Relaxed structures from a DFT study of these cases:
- a 2-atom Re cluster on bare α-Al2O3(0001)
- a single Re adatom on bare α-Al2O3(0001)
- a 3-atom Re cluster on bare α-Al2O3(0001)
- a 4-atom Re cluster on bare α-Al2O3(0001)
- a 5-atom Re cluster on bare α-Al2O3(0001)
- a 6-atom Re cluster on bare α-Al2O3(0001)

They can include metastable forms and reference structures, such as a clean host or a free molecule. Learned potentials proposed many of the starting structures, and made any amorphous part.

A slab (Al56O84Re4, net moment 2 μB), relaxed in r2SCAN+rVV10 with the first 35 atoms held:
144
Lattice="12.5758 0 0 -6.2879 10.891 0 0 0 25.3" pbc="T T F"
Al 0.001 0 2
Al 8.085 1.556 2
Al 3.594 3.112 2
Al -0.897 4.668 2
Al 7.187 6.224 2
Al 2.696 7.78 2
Al -1.796 9.336 2
O 11.002 0.59 2.137
O 1.299 1.069 2.137
O 3.871 1.453 2.137
O 6.511 2.146 2.137
O 9.383 2.625 2.137
O -0.621 3.009 2.137
O 2.019 3.702 2.137
O 4.892 4.181 2.137
O 7.464 4.565 2.137
O -2.472 5.258 2.137
O 0.401 5.737 2.137
O 2.972 6.121 2.137
O 5.612 6.814 2.137
O -4.091 7.293 2.137
O -1.519 7.677 2.137
O 1.121 8.369 2.137
O 3.994 8.848 2.137
O 6.565 9.233 2.137
O -3.37 9.925 2.137
O -0.498 10.404 2.137
O 2.074 10.789 2.137
Al 5.39 1.038 3.002
Al 0.899 2.593 3.002
Al 8.984 4.149 3.002
Al 4.492 5.705 3.002
Al 0.001 7.261 3.002
Al -4.49 8.817 3.002
Al 3.594 10.373 3.002
Al 2.692 0.521 3.275
Al 10.778 2.076 3.282
Al 6.293 3.634 3.284
Al 1.796 5.191 3.287
Al -2.697 6.737 3.283
Al 5.39 8.295 3.284
Al 0.905 9.852 3.289
O 4.294 0.055 4.288
O 6.789 0.56 4.293
O 9.597 0.932 4.281
O -0.215 1.627 4.258
O 2.313 2.12 4.279
O 5.101 2.49 4.279
O 7.863 3.16 4.291
O 10.383 3.675 4.28
O 0.611 4.052 4.288
O 3.376 4.742 4.275
O 5.893 5.224 4.278
O 8.694 5.59 4.274
O -1.112 6.298 4.289
O 1.401 6.798 4.294
O 4.204 7.157 4.283
O 6.971 7.836 4.278
O -3.094 8.326 4.271
O -0.287 8.739 4.313
O 2.48 9.396 4.288
O 4.99 9.893 4.267
O -4.771 10.265 4.263
Al 12.571 0.002 5.111
Al 8.104 1.544 5.195
Al 3.592 3.143 5.17
Al -0.907 4.676 5.184
Al 7.189 6.212 5.178
Al 2.708 7.786 5.196
Al -1.829 9.309 5.167
Al 5.407 1.05 5.524
Al 0.89 2.62 5.6
Al 8.981 4.147 5.591
Al 4.495 5.714 5.591
Al 0.015 7.273 5.605
Al -4.505 8.785 5.606
Al 3.596 10.371 5.621
O 11.204 0.496 6.448
O 1.105 0.962 6.391
O 8.309 7.164 6.447
O 6.559 9.448 6.435
O -3.161 9.815 6.414
O 8.368 0.111 6.471
O 3.902 1.635 6.47
O 6.649 2.011 6.519
O 9.197 2.526 6.483
O -0.622 3.209 6.473
O 2.219 3.584 6.466
O 4.701 4.088 6.47
O 7.47 4.76 6.479
O -2.298 5.142 6.488
O 0.221 5.645 6.485
O 2.989 6.33 6.499
O 5.788 6.697 6.476
O -1.496 7.921 6.489
O 1.3 8.28 6.519
O 3.828 8.748 6.487
O -0.708 10.458 6.671
Al 2.664 0.513 7.246
Al 10.794 2.059 7.468
Al 6.286 3.633 7.502
Al 1.795 5.174 7.497
Al -2.713 6.748 7.495
Al 5.42 8.301 7.486
Al 0.962 9.863 7.571
Al -6.269 10.882 7.636
Al 8.13 1.535 7.795
Al 3.572 3.111 7.766
Al -0.878 4.647 7.767
Al 7.197 6.233 7.758
Al 2.725 7.803 7.789
Al -1.845 9.309 7.811
Al 5.429 0.984 8.281
O -4.671 10.399 8.436
O 2.387 1.952 8.545
O 9.66 1.109 8.597
O 5.096 2.643 8.567
O 7.703 3.076 8.621
O -1.994 3.531 8.635
O 0.637 4.213 8.605
O 3.196 4.622 8.65
O 6.068 5.114 8.626
O 8.709 5.793 8.634
O -1.291 6.189 8.621
O 1.589 6.679 8.639
O 4.243 7.373 8.645
O 6.812 7.764 8.579
O -2.983 8.224 8.608
O 5.225 9.842 8.645
O 4.021 0.01 8.709
O 7.006 0.449 8.662
O -0.323 1.462 8.667
O -0.289 8.921 8.656
O 2.377 9.331 8.675
Al 9.004 4.136 8.77
Al 4.494 5.705 8.766
Al 0.007 7.259 8.779
Al 3.647 10.397 9.145
Al -4.523 8.753 9.248
Al 0.895 2.65 9.279
Re 2.428 0.402 10.204
Re -0.167 0.361 10.647
Re -4.756 9.785 11.592
Re 1.103 1.863 11.7

A slab (Al56O84Re4), relaxed in r2SCAN+rVV10 with the first 35 atoms held:
144
Lattice="12.5758 0 0 -6.2879 10.891 0 0 0 25.3" pbc="T T F"
Al 0.001 0 2
Al 8.085 1.556 2
Al 3.594 3.112 2
Al -0.897 4.668 2
Al 7.187 6.224 2
Al 2.696 7.78 2
Al -1.796 9.336 2
O 11.002 0.59 2.137
O 1.299 1.069 2.137
O 3.871 1.453 2.137
O 6.511 2.146 2.137
O 9.383 2.625 2.137
O -0.621 3.009 2.137
O 2.019 3.702 2.137
O 4.892 4.181 2.137
O 7.464 4.565 2.137
O -2.472 5.258 2.137
O 0.401 5.737 2.137
O 2.972 6.121 2.137
O 5.612 6.814 2.137
O -4.091 7.293 2.137
O -1.519 7.677 2.137
O 1.121 8.369 2.137
O 3.994 8.848 2.137
O 6.565 9.233 2.137
O -3.37 9.925 2.137
O -0.498 10.404 2.137
O 2.074 10.789 2.137
Al 5.39 1.038 3.002
Al 0.899 2.593 3.002
Al 8.984 4.149 3.002
Al 4.492 5.705 3.002
Al 0.001 7.261 3.002
Al -4.49 8.817 3.002
Al 3.594 10.373 3.002
Al 2.696 0.521 3.286
Al 10.784 2.071 3.283
Al 6.283 3.632 3.286
Al 1.797 5.185 3.285
Al -2.691 6.745 3.287
Al 5.391 8.301 3.284
Al 0.896 9.85 3.273
O 4.267 0.065 4.269
O 6.786 0.558 4.263
O 9.597 0.952 4.277
O -0.216 1.621 4.281
O 2.295 2.12 4.277
O 5.105 2.493 4.281
O 7.881 3.18 4.288
O 10.386 3.677 4.301
O 0.613 4.041 4.278
O 3.389 4.727 4.282
O 5.919 5.224 4.305
O 8.691 5.598 4.302
O -1.127 6.272 4.299
O 1.4 6.769 4.269
O 4.217 7.148 4.275
O 6.968 7.849 4.284
O -3.098 8.335 4.278
O -0.297 8.699 4.264
O 2.484 9.401 4.267
O 4.997 9.907 4.287
O -4.781 10.272 4.284
Al 8.067 1.549 5.136
Al 2.701 7.768 5.145
Al 0.008 0.015 5.186
Al 3.588 3.111 5.184
Al -0.873 4.654 5.207
Al 7.193 6.258 5.196
Al -1.806 9.329 5.154
Al 9 4.152 5.539
Al 5.362 1.052 5.605
Al 0.907 2.595 5.59
Al 4.5 5.692 5.594
Al -0.025 7.236 5.606
Al -4.497 8.829 5.597
Al 3.624 10.369 5.601
O 8.379 0.138 6.409
O 1.301 8.251 6.396
O 3.803 8.731 6.447
O -0.694 10.276 6.39
O 11.161 0.508 6.493
O 1.102 0.984 6.494
O 3.851 1.677 6.45
O 6.702 2.028 6.452
O -0.597 3.216 6.491
O 2.188 3.597 6.485
O 4.72 4.082 6.49
O 0.198 5.619 6.473
O 2.983 6.321 6.468
O 5.802 6.681 6.495
O 8.294 7.209 6.49
O -1.516 7.902 6.492
O 6.56 9.45 6.479
O -3.205 9.822 6.476
O 9.212 2.557 6.551
O 7.561 4.701 6.597
O -2.333 5.132 6.554
Al 0.903 9.844 7.193
Al 2.709 0.531 7.49
Al 10.81 2.092 7.489
Al 6.258 3.579 7.538
Al 1.784 5.196 7.486
Al 5.368 8.319 7.482
Al -2.66 6.789 7.555
Al 8.05 1.508 7.705
Al 2.675 7.777 7.715
Al -1.794 9.381 7.74
Al 3.598 3.097 7.769
Al -0.888 4.714 7.832
Al 7.194 6.246 7.808
Al 6.255 10.889 7.773
Al 8.948 4.163 8.274
O 6.833 0.356 8.443
O 2.263 9.376 8.48
O 4.126 0.012 8.579
O 2.461 2.007 8.637
O 5.106 2.648 8.617
O -2.049 3.556 8.61
O 3.193 4.638 8.622
O 6.062 5.113 8.641
O 8.728 5.827 8.633
O 1.55 6.697 8.579
O 4.187 7.379 8.622
O 6.778 7.775 8.642
O -0.226 8.916 8.6
O 5.121 9.79 8.598
O -4.784 10.49 8.63
O -0.433 1.522 8.655
O 7.707 3.006 8.663
O 0.626 4.252 8.658
O -1.222 6.269 8.677
O -2.898 8.28 8.651
O 9.475 1.059 8.8
Al 0.883 2.586 8.763
Al 4.484 5.714 8.763
Al -4.489 8.838 8.791
Al 0.07 7.285 9.227
Al 5.341 1.061 9.266
Al 3.615 10.238 9.277
Re 0.811 9.959 10.118
Re 8.498 1.177 10.754
Re 6.317 0.56 11.607
Re 2.699 10.104 11.664

A slab (Al56O84Re4), relaxed in r2SCAN+rVV10 with the first 35 atoms held:
144
Lattice="12.5758 0 0 -6.2879 10.891 0 0 0 25.3" pbc="T T F"
Al 0.001 0 2
Al 8.085 1.556 2
Al 3.594 3.112 2
Al -0.897 4.668 2
Al 7.187 6.224 2
Al 2.696 7.78 2
Al -1.796 9.336 2
O 11.002 0.59 2.137
O 1.299 1.069 2.137
O 3.871 1.453 2.137
O 6.511 2.146 2.137
O 9.383 2.625 2.137
O -0.621 3.009 2.137
O 2.019 3.702 2.137
O 4.892 4.181 2.137
O 7.464 4.565 2.137
O -2.472 5.258 2.137
O 0.401 5.737 2.137
O 2.972 6.121 2.137
O 5.612 6.814 2.137
O -4.091 7.293 2.137
O -1.519 7.677 2.137
O 1.121 8.369 2.137
O 3.994 8.848 2.137
O 6.565 9.233 2.137
O -3.37 9.925 2.137
O -0.498 10.404 2.137
O 2.074 10.789 2.137
Al 5.39 1.038 3.002
Al 0.899 2.593 3.002
Al 8.984 4.149 3.002
Al 4.492 5.705 3.002
Al 0.001 7.261 3.002
Al -4.49 8.817 3.002
Al 3.594 10.373 3.002
Al 2.697 0.517 3.286
Al 10.781 2.076 3.285
Al 6.288 3.631 3.275
Al 1.797 5.189 3.286
Al -2.692 6.742 3.284
Al 5.388 8.298 3.285
Al 0.897 9.852 3.284
O 4.272 0.06 4.287
O 6.794 0.551 4.27
O 9.601 0.929 4.278
O -0.216 1.617 4.296
O 2.293 2.115 4.284
O 5.1 2.483 4.271
O 7.879 3.175 4.266
O 10.394 3.671 4.289
O 0.608 4.043 4.294
O 3.367 4.73 4.276
O 5.889 5.232 4.268
O 8.705 5.609 4.271
O -1.11 6.287 4.281
O 1.398 6.785 4.279
O 4.201 7.161 4.285
O 6.975 7.852 4.277
O -3.088 8.345 4.287
O -0.287 8.708 4.278
O 2.482 9.394 4.287
O 4.998 9.896 4.291
O -4.78 10.275 4.294
Al 8.092 1.553 5.141
Al 7.187 6.233 5.146
Al 12.574 0 5.194
Al 3.588 3.106 5.157
Al -0.894 4.682 5.194
Al 2.685 7.775 5.187
Al -1.787 9.328 5.184
Al 5.38 1.013 5.601
Al 0.89 2.598 5.584
Al 9.013 4.15 5.594
Al 4.477 5.729 5.6
Al 0.002 7.258 5.585
Al -4.484 8.824 5.585
Al 3.596 10.361 5.584
O 6.707 2.037 6.402
O 4.693 4.068 6.41
O 7.474 4.789 6.4
O 8.374 0.095 6.474
O 11.163 0.469 6.504
O 1.117 1 6.519
O 3.887 1.681 6.485
O 9.185 2.522 6.477
O -0.616 3.211 6.516
O 2.181 3.581 6.503
O -2.28 5.149 6.471
O 0.217 5.651 6.5
O 2.963 6.336 6.462
O 5.805 6.699 6.46
O 8.305 7.206 6.482
O -1.502 7.876 6.492
O 1.285 8.25 6.495
O 3.812 8.752 6.495
O 6.588 9.437 6.504
O -3.198 9.818 6.497
O -0.684 10.286 6.458
Al 6.286 3.643 7.188
Al 2.735 0.53 7.509
Al 10.747 2.092 7.511
Al 1.821 5.191 7.5
Al -2.695 6.729 7.483
Al 5.381 8.26 7.502
Al 0.884 9.857 7.482
Al 8.061 1.539 7.707
Al 3.625 3.129 7.746
Al 7.188 6.21 7.721
Al -0.924 4.663 7.79
Al 2.716 7.755 7.777
Al -1.788 9.356 7.771
Al 6.285 10.889 7.781
O 7.667 3.155 8.525
O 6.024 5.053 8.515
O 6.928 0.476 8.577
O 9.561 1.153 8.636
O -0.413 1.53 8.638
Al 0.913 2.586 8.632
O 5.233 2.666 8.562
O 0.621 4.251 8.633
O 3.254 4.646 8.607
O 8.693 5.774 8.592
O -1.307 6.192 8.647
O 1.584 6.663 8.648
O 4.231 7.303 8.617
O 6.79 7.711 8.642
O -2.915 8.228 8.622
O -0.275 8.926 8.642
O 2.294 9.298 8.624
O 5.166 9.771 8.64
O -4.76 10.482 8.641
O -2.164 10.885 8.631
O 2.519 2.027 8.66
O 10.492 3.58 8.663
Al 0.003 7.259 8.698
Al -4.497 8.811 8.697
Al 3.588 10.378 8.701
Al 8.964 4.182 9.149
Al 5.4 0.972 9.234
Al 4.485 5.703 9.223
Re 6.385 3.513 10.13
Re 6.133 1.816 11.622
Re 5.556 5.122 11.565
Re 4.376 3.24 11.875

A slab (Al56O84Re4, net moment 2 μB), relaxed in PBEsol with the first 35 atoms held:
144
Lattice="12.5758 0 0 -6.2879 10.891 0 0 0 25.3" pbc="T T F"
Al 0.001 0 2
Al 8.085 1.556 2
Al 3.594 3.112 2
Al -0.897 4.668 2
Al 7.187 6.224 2
Al 2.696 7.78 2
Al -1.796 9.336 2
O 11.002 0.59 2.137
O 1.299 1.069 2.137
O 3.871 1.453 2.137
O 6.511 2.146 2.137
O 9.383 2.625 2.137
O -0.621 3.009 2.137
O 2.019 3.702 2.137
O 4.892 4.181 2.137
O 7.464 4.565 2.137
O -2.472 5.258 2.137
O 0.401 5.737 2.137
O 2.972 6.121 2.137
O 5.612 6.814 2.137
O -4.091 7.293 2.137
O -1.519 7.677 2.137
O 1.121 8.369 2.137
O 3.994 8.848 2.137
O 6.565 9.233 2.137
O -3.37 9.925 2.137
O -0.498 10.404 2.137
O 2.074 10.789 2.137
Al 5.39 1.038 3.002
Al 0.899 2.593 3.002
Al 8.984 4.149 3.002
Al 4.492 5.705 3.002
Al 0.001 7.261 3.002
Al -4.49 8.817 3.002
Al 3.594 10.373 3.002
Al 2.692 0.521 3.287
Al 10.778 2.076 3.294
Al 6.294 3.634 3.295
Al 1.796 5.191 3.298
Al -2.697 6.737 3.295
Al 5.39 8.295 3.296
Al 0.906 9.852 3.3
O 4.292 0.057 4.296
O 6.788 0.558 4.302
O 9.599 0.933 4.291
O -0.215 1.63 4.267
O 2.313 2.119 4.289
O 5.102 2.492 4.287
O 7.862 3.16 4.3
O 10.382 3.673 4.289
O 0.613 4.053 4.296
O 3.376 4.745 4.283
O 5.893 5.223 4.286
O 8.696 5.588 4.282
O -1.113 6.3 4.299
O 1.401 6.797 4.305
O 4.206 7.157 4.292
O 6.969 7.836 4.287
O -3.095 8.324 4.28
O -0.285 8.739 4.323
O 2.478 9.398 4.298
O 4.987 9.891 4.277
O -4.769 10.264 4.273
Al 12.57 0.002 5.124
Al 8.104 1.543 5.209
Al 3.592 3.145 5.181
Al -0.907 4.675 5.197
Al 7.19 6.212 5.191
Al 2.709 7.787 5.208
Al -1.829 9.309 5.179
Al 5.406 1.05 5.533
Al 0.891 2.62 5.614
Al 8.981 4.145 5.603
Al 4.496 5.714 5.603
Al 0.015 7.273 5.618
Al -4.506 8.786 5.621
Al 3.596 10.371 5.637
O 1.105 0.962 6.409
O -3.159 9.815 6.433
O 8.365 0.111 6.489
O 11.204 0.498 6.468
O 3.907 1.636 6.489
O 6.645 2.01 6.539
O 9.197 2.527 6.504
O -0.623 3.208 6.491
O 2.22 3.583 6.483
O 4.702 4.091 6.49
O 7.471 4.757 6.499
O -2.301 5.14 6.509
O 0.222 5.645 6.505
O 2.991 6.328 6.52
O 5.787 6.698 6.496
O 8.309 7.164 6.464
O -1.496 7.919 6.51
O 1.297 8.281 6.541
O 3.827 8.748 6.504
O 6.557 9.448 6.453
O -0.711 10.461 6.693
Al 2.666 0.514 7.268
Al 10.795 2.057 7.494
Al 6.286 3.633 7.529
Al 1.796 5.172 7.522
Al -2.715 6.749 7.521
Al 5.419 8.303 7.511
Al 0.962 9.865 7.601
Al -6.267 10.882 7.663
Al 8.128 1.532 7.823
Al 3.573 3.112 7.79
Al -0.877 4.644 7.791
Al 7.198 6.234 7.782
Al 2.725 7.806 7.815
Al -1.849 9.311 7.84
Al 5.43 0.99 8.276
O -4.665 10.4 8.461
O 9.661 1.112 8.631
O 2.389 1.948 8.569
O 5.097 2.65 8.6
O 0.639 4.216 8.637
O 6.806 7.763 8.607
O -2.983 8.221 8.641
O 4.017 0.016 8.745
O 7.004 0.448 8.697
O -0.327 1.455 8.709
O 7.694 3.071 8.655
O -1.985 3.522 8.669
Al 9.006 4.135 8.748
O 3.188 4.618 8.683
O 6.075 5.109 8.659
Al 4.494 5.708 8.746
O 8.709 5.801 8.668
O -1.301 6.183 8.651
O 1.596 6.673 8.671
O 4.244 7.385 8.678
O -0.29 8.931 8.69
O 2.372 9.33 8.71
O 5.232 9.837 8.681
Al 0.006 7.259 8.759
Al 3.649 10.396 9.189
Al 0.899 2.65 9.322
Al -4.528 8.752 9.291
Re 2.436 0.406 10.22
Re -0.153 0.344 10.667
Re -4.747 9.788 11.611
Re 1.111 1.848 11.719

A slab (Al56O84Re4, net moment 2 μB), relaxed in rev-vdW-DF2 with the first 35 atoms held:
144
Lattice="12.5758 0 0 -6.2879 10.891 0 0 0 25.3" pbc="T T F"
Al 0.001 0 2
Al 8.085 1.556 2
Al 3.594 3.112 2
Al -0.897 4.668 2
Al 7.187 6.224 2
Al 2.696 7.78 2
Al -1.796 9.336 2
O 11.002 0.59 2.137
O 1.299 1.069 2.137
O 3.871 1.453 2.137
O 6.511 2.146 2.137
O 9.383 2.625 2.137
O -0.621 3.009 2.137
O 2.019 3.702 2.137
O 4.892 4.181 2.137
O 7.464 4.565 2.137
O -2.472 5.258 2.137
O 0.401 5.737 2.137
O 2.972 6.121 2.137
O 5.612 6.814 2.137
O -4.091 7.293 2.137
O -1.519 7.677 2.137
O 1.121 8.369 2.137
O 3.994 8.848 2.137
O 6.565 9.233 2.137
O -3.37 9.925 2.137
O -0.498 10.404 2.137
O 2.074 10.789 2.137
Al 5.39 1.038 3.002
Al 0.899 2.593 3.002
Al 8.984 4.149 3.002
Al 4.492 5.705 3.002
Al 0.001 7.261 3.002
Al -4.49 8.817 3.002
Al 3.594 10.373 3.002
Al 2.693 0.521 3.295
Al 10.778 2.076 3.302
Al 6.294 3.634 3.303
Al 1.796 5.191 3.306
Al -2.697 6.737 3.302
Al 5.39 8.295 3.303
Al 0.905 9.852 3.309
O 4.291 0.056 4.308
O 6.789 0.557 4.314
O 9.599 0.934 4.3
O -0.216 1.628 4.277
O 2.313 2.118 4.298
O 5.103 2.491 4.298
O 7.862 3.16 4.309
O 10.383 3.673 4.299
O 0.612 4.053 4.306
O 3.374 4.742 4.293
O 5.893 5.223 4.295
O 8.696 5.591 4.292
O -1.114 6.3 4.306
O 1.401 6.796 4.312
O 4.206 7.158 4.302
O 6.968 7.837 4.297
O -3.094 8.325 4.29
O -0.285 8.741 4.333
O 2.478 9.397 4.307
O 4.99 9.891 4.288
O -4.769 10.266 4.283
Al 12.57 0.002 5.139
Al 8.105 1.544 5.22
Al 3.593 3.142 5.193
Al -0.907 4.678 5.207
Al 7.189 6.212 5.201
Al 2.707 7.786 5.219
Al -1.829 9.309 5.191
Al 5.408 1.049 5.559
Al 0.89 2.62 5.629
Al 8.982 4.146 5.624
Al 4.494 5.714 5.624
Al 0.015 7.273 5.637
Al -4.505 8.786 5.635
Al 3.596 10.37 5.651
O 1.105 0.964 6.433
O 8.366 0.109 6.509
O 11.203 0.497 6.489
O 3.901 1.634 6.508
O 9.201 2.524 6.519
O -0.624 3.206 6.512
O 2.218 3.586 6.503
O 4.704 4.086 6.506
O 7.467 4.759 6.515
O -2.297 5.145 6.524
O 0.223 5.643 6.518
O 2.984 6.329 6.535
O 5.788 6.7 6.511
O 8.311 7.165 6.484
O -1.499 7.918 6.526
O 3.83 8.747 6.524
O 6.559 9.447 6.476
O -3.162 9.817 6.455
O 6.652 2.015 6.556
O 1.299 8.284 6.554
O -0.705 10.454 6.715
Al 2.662 0.513 7.295
Al 10.793 2.058 7.514
Al 6.287 3.635 7.541
Al 1.795 5.176 7.536
Al -2.712 6.747 7.537
Al 5.419 8.3 7.531
Al 0.962 9.86 7.613
Al -6.27 10.882 7.693
Al 8.133 1.535 7.841
Al 3.573 3.113 7.809
Al -0.879 4.648 7.81
Al 7.196 6.232 7.802
Al 2.724 7.802 7.834
Al -1.845 9.306 7.859
Al 5.432 0.986 8.364
O -4.669 10.399 8.502
O 2.392 1.952 8.604
O 5.097 2.651 8.63
O 6.806 7.76 8.635
O 7.015 0.446 8.727
O 9.662 1.11 8.658
O -0.322 1.46 8.738
O 7.699 3.073 8.683
O -1.988 3.529 8.698
O 0.638 4.22 8.659
O 3.192 4.62 8.712
O 6.073 5.111 8.688
O 8.708 5.796 8.695
O -1.296 6.185 8.682
O 1.592 6.676 8.7
O 4.241 7.375 8.708
O -2.982 8.219 8.666
O -0.29 8.925 8.722
O 2.371 9.325 8.733
O 5.224 9.837 8.708
O 4.021 0.007 8.783
Al 9.005 4.135 8.858
Al 4.495 5.704 8.857
Al 0.006 7.257 8.87
Al 3.642 10.393 9.228
Al 0.9 2.658 9.347
Al -4.525 8.744 9.32
Re 2.442 0.407 10.282
Re -0.159 0.347 10.733
Re -4.746 9.767 11.665
Re 1.111 1.879 11.769

A slab (Al56O84Re4), relaxed in PBEsol with the first 35 atoms held:
144
Lattice="12.5758 0 0 -6.2879 10.891 0 0 0 25.3" pbc="T T F"
Al 0.001 0 2
Al 8.085 1.556 2
Al 3.594 3.112 2
Al -0.897 4.668 2
Al 7.187 6.224 2
Al 2.696 7.78 2
Al -1.796 9.336 2
O 11.002 0.59 2.137
O 1.299 1.069 2.137
O 3.871 1.453 2.137
O 6.511 2.146 2.137
O 9.383 2.625 2.137
O -0.621 3.009 2.137
O 2.019 3.702 2.137
O 4.892 4.181 2.137
O 7.464 4.565 2.137
O -2.472 5.258 2.137
O 0.401 5.737 2.137
O 2.972 6.121 2.137
O 5.612 6.814 2.137
O -4.091 7.293 2.137
O -1.519 7.677 2.137
O 1.121 8.369 2.137
O 3.994 8.848 2.137
O 6.565 9.233 2.137
O -3.37 9.925 2.137
O -0.498 10.404 2.137
O 2.074 10.789 2.137
Al 5.39 1.038 3.002
Al 0.899 2.593 3.002
Al 8.984 4.149 3.002
Al 4.492 5.705 3.002
Al 0.001 7.261 3.002
Al -4.49 8.817 3.002
Al 3.594 10.373 3.002
Al 2.697 0.517 3.297
Al 10.781 2.076 3.296
Al 6.288 3.631 3.287
Al 1.798 5.189 3.297
Al -2.692 6.742 3.294
Al 5.388 8.298 3.296
Al 0.897 9.852 3.295
O 4.27 0.061 4.296
O 6.793 0.549 4.28
O 9.604 0.928 4.287
O -0.218 1.618 4.306
O 2.291 2.112 4.293
O 5.103 2.483 4.279
O 7.878 3.177 4.274
O 10.394 3.669 4.299
O 0.609 4.045 4.304
O 3.366 4.731 4.286
O 5.887 5.23 4.277
O 8.707 5.609 4.281
O -1.111 6.289 4.29
O 1.396 6.783 4.288
O 4.203 7.162 4.293
O 6.974 7.855 4.286
O -3.088 8.343 4.297
O -0.285 8.708 4.287
O 2.481 9.395 4.296
O 4.998 9.893 4.301
O -4.778 10.277 4.304
Al 12.574 0 5.209
Al 8.092 1.553 5.152
Al 3.588 3.104 5.169
Al -0.895 4.683 5.208
Al 7.186 6.234 5.157
Al 2.684 7.774 5.201
Al -1.786 9.328 5.197
Al 5.379 1.013 5.615
Al 0.889 2.599 5.595
Al 9.013 4.15 5.608
Al 4.476 5.729 5.615
Al 0.002 7.258 5.596
Al -4.483 8.825 5.597
Al 3.596 10.36 5.596
O 6.709 2.036 6.417
O 4.69 4.066 6.426
O 7.473 4.791 6.415
O 8.374 0.091 6.494
O 11.159 0.468 6.525
O 1.117 1.005 6.541
O 3.887 1.681 6.502
O 9.185 2.522 6.495
O -0.615 3.209 6.537
O 2.177 3.582 6.524
O -2.279 5.151 6.487
O 0.217 5.654 6.522
O 2.961 6.335 6.479
O 5.806 6.701 6.475
O 8.307 7.208 6.501
O -1.499 7.874 6.514
O 1.282 8.249 6.516
O 3.813 8.752 6.516
O 6.591 9.435 6.526
O -3.199 9.82 6.517
O -0.683 10.284 6.475
Al 6.286 3.642 7.209
Al 2.737 0.533 7.538
Al 10.743 2.094 7.54
Al 1.822 5.192 7.53
Al -2.695 6.728 7.511
Al 5.382 8.257 7.529
Al 0.883 9.856 7.509
Al 8.059 1.54 7.731
Al 7.187 6.208 7.744
Al 3.626 3.129 7.773
Al -0.927 4.664 7.817
Al 2.717 7.752 7.804
Al -1.787 9.358 7.798
Al 6.285 10.889 7.809
O 6.024 5.045 8.543
O 6.932 0.472 8.61
Al 0.913 2.586 8.598
O 5.236 2.667 8.595
O 7.66 3.158 8.555
O 3.252 4.643 8.644
O 8.692 5.782 8.625
O 9.558 1.161 8.67
O -0.423 1.53 8.671
O 2.525 2.024 8.691
O 10.493 3.578 8.699
O 0.622 4.258 8.665
O -1.317 6.189 8.683
O 1.59 6.658 8.684
Al 0.002 7.259 8.671
O 4.232 7.306 8.653
O 6.783 7.705 8.674
O -2.908 8.223 8.654
Al -4.497 8.811 8.671
O -0.274 8.934 8.677
O 2.287 9.294 8.656
O 5.173 9.763 8.673
Al 3.589 10.378 8.676
O -4.757 10.491 8.673
O -2.166 10.885 8.667
Al 8.961 4.186 9.191
Al 5.404 0.968 9.283
Al 4.487 5.702 9.268
Re 6.376 3.52 10.146
Re 5.572 5.117 11.61
Re 6.153 1.829 11.664
Re 4.399 3.236 11.916
